Relaxed crystal structures

HfMoSb4 (Cm), relaxed in LDA:
{"group": "Cm", "cell": {"a": 10.182, "b": 3.586, "c": 8.286, "beta": 119.62}, "sites": [["Hf", "2a", 0, 0, 0], ["Mo", "2a", 0.3031, 0, 0.3807], ["Sb", "2a", 0.2918, 0, 0.7143], ["Sb", "2a", 0.5603, 0, 0.3092], ["Sb", "2a", 0.7543, 0, 0.0911], ["Sb", "2a", 0.9945, 0, 0.6433]]}

YMoN2 (P-1), relaxed in r2SCAN:
{"group": "P-1", "cell": {"a": 5.643, "b": 6.399, "c": 5.57, "alpha": 89.99, "beta": 99.07, "gamma": 106.66}, "sites": [["Y", "1a", 0, 0, 0], ["Y", "1c", 0, 0.5, 0], ["Y", "2i", -0.0206, 0.2424, 0.4958], ["Mo", "2i", 0.4985, 0.1458, 0.7836], ["Mo", "2i", 0.5057, 0.6051, 0.7845], ["N", "2i", 0.7297, 0.1855, 0.1235], ["N", "2i", 0.7551, 0.6847, 0.1278], ["N", "2i", 0.2876, 0.0787, 0.372], ["N", "2i", 0.2796, 0.5622, 0.3832]]}
